Relaxed crystal structures

LaAg2Al2 (P4/nmm), relaxed in r2SCAN:
{"group": "P4/nmm", "origin": 2, "cell": {"a": 4.447, "c": 10.792}, "sites": [["La", "2c", 0.25, 0.25, 0.2509], ["Ag", "2a", 0.75, 0.25, 0], ["Ag", "2c", 0.25, 0.25, 0.6298], ["Al", "2b", 0.75, 0.25, 0.5], ["Al", "2c", 0.25, 0.25, 0.8687]]}

CeAu2Al2 (P4/nmm), relaxed in r2SCAN:
{"group": "P4/nmm", "origin": 2, "cell": {"a": 4.429, "c": 10.401}, "sites": [["Ce", "2c", 0.25, 0.25, 0.2502], ["Au", "2a", 0.75, 0.25, 0], ["Au", "2c", 0.25, 0.25, 0.6295], ["Al", "2b", 0.75, 0.25, 0.5], ["Al", "2c", 0.25, 0.25, 0.8708]]}

NaAu2Al2 (P4/nmm), relaxed in r2SCAN:
{"group": "P4/nmm", "origin": 2, "cell": {"a": 4.479, "c": 10.007}, "sites": [["Na", "2c", 0.25, 0.25, 0.244], ["Au", "2a", 0.75, 0.25, 0], ["Au", "2c", 0.25, 0.25, 0.6274], ["Al", "2b", 0.75, 0.25, 0.5], ["Al", "2c", 0.25, 0.25, 0.876]]}
